Relaxed structures from a DFT study of gaseous SnH2Et; name: ethyldihydridotin

They can include metastable forms and fragments. An ion may have rearranged or come apart. Learned potentials proposed many of the starting structures.

The neutral form of SnH2Et (2 C, 7 H and 1 Sn atoms, doublet), relaxed in ωB97X-D3(BJ):
10
pbc="F F F"
Sn -1.463 0.98 -0.654
H -0.89 2.507 -0.106
H -1.028 0.832 -2.312
C 1.057 -0.458 0.283
C -0.46 -0.568 0.459
H 1.346 -0.558 -0.767
H 1.432 0.507 0.636
H 1.579 -1.239 0.844
H -0.829 -1.533 0.108
H -0.744 -0.471 1.509

The cation of SnH2Et (2 C, 7 H and 1 Sn atoms, charge +1, singlet), relaxed in ωB97X-D3(BJ):
10
pbc="F F F"
Sn -0.799 1.462 -0.492
H -2.117 2.442 -0.107
H 0.156 1.986 -1.782
C 0.911 -1.014 0.03
C -0.342 -0.309 0.55
H 0.81 -1.311 -1.015
H 1.801 -0.389 0.125
H 1.081 -1.92 0.615
H -1.24 -0.93 0.476
H -0.26 -0.016 1.601

The anion of SnH2Et (2 C, 7 H and 1 Sn atoms, charge -1, singlet), relaxed in ωB97X-D3(BJ):
10
pbc="F F F"
Sn -1.71 0.98 -0.631
H -0.674 2.348 -0.091
H -0.804 0.784 -2.173
C 1.019 -0.424 0.253
C -0.491 -0.547 0.445
H 1.277 -0.498 -0.808
H 1.369 0.558 0.59
H 1.599 -1.191 0.794
H -0.838 -1.533 0.11
H -0.747 -0.476 1.511
